Computed properties of Zr5GaCd2 (I4/mcm)

This crystal was built from Zr5GaSn2 (I4/mcm; itself a constructed crystal) by replacing Sn by Cd.

We optimised the atoms and lattice with plane-wave r2SCAN in VASP, keeping the symmetry. For comparison we relaxed it with PBEsol (GPAW) and the machine-learned potential PET-OMat-S.

Computing times, on virtual CPUs of a shared Intel Xeon server
Method | k-points | One run
r2SCAN (VASP) | 6×6×6 | not given
r2SCAN (GPAW) | 6×6×6 | 27 min on 8 CPUs
PBEsol (GPAW) | 6×6×6 | 9.1 min on 8 CPUs
v2-sregTM (VASP) | 6×6×6 | not given
PET-OMat-S | n/a | under 1 s on 1 CPU
One run is the wall time to compute the 16-atom cell from scratch, at fixed geometry with those k-points, plus any analysis of its bands, orbitals and charges, which differs between methods.

The density of states is a broadened average over interpolated bands, and can be 20% or more from the value at the Fermi level itself.

Property | r2SCAN | PBEsol | PET-OMat-S
Formation energy (eV/atom) | −0.226 | −0.230 | −0.179
Volume per atom (Å³) | 21.45 | 20.60 | 21.69
Density of states within 0.4 eV of E_F (states/eV per atom) | 1.15 | 1.20 | n/a

It has no band gap in r2SCAN, and the states at the Fermi level are mainly Zr d.

At 0 K, PET-OMat-S finds it unstable, with imaginary vibration at the zone centre (down to 28i cm⁻¹).

The crystal is tetragonal (I4/mcm). Its primitive cell in extended XYZ format, in Å:
16
Lattice="-5.6201 5.6201 2.7169 5.6201 -5.6201 2.7169 5.6201 5.6201 -2.7169" pbc="T T T"
Ga 0 0 4.075
Ga 0 0 1.358
Zr 5.62 0 1.358
Zr 0 5.62 1.358
Zr 0.854 2.391 2.717
Zr 4.766 3.229 0
Zr 3.229 6.474 0
Zr 2.391 -0.854 2.717
Zr 0.854 8.849 0
Zr 4.766 -3.229 2.717
Zr 3.229 4.766 2.717
Zr 2.391 0.854 0
Cd 7.486 1.866 0
Cd -1.866 3.754 2.717
Cd 3.754 1.866 2.717
Cd 1.866 3.754 0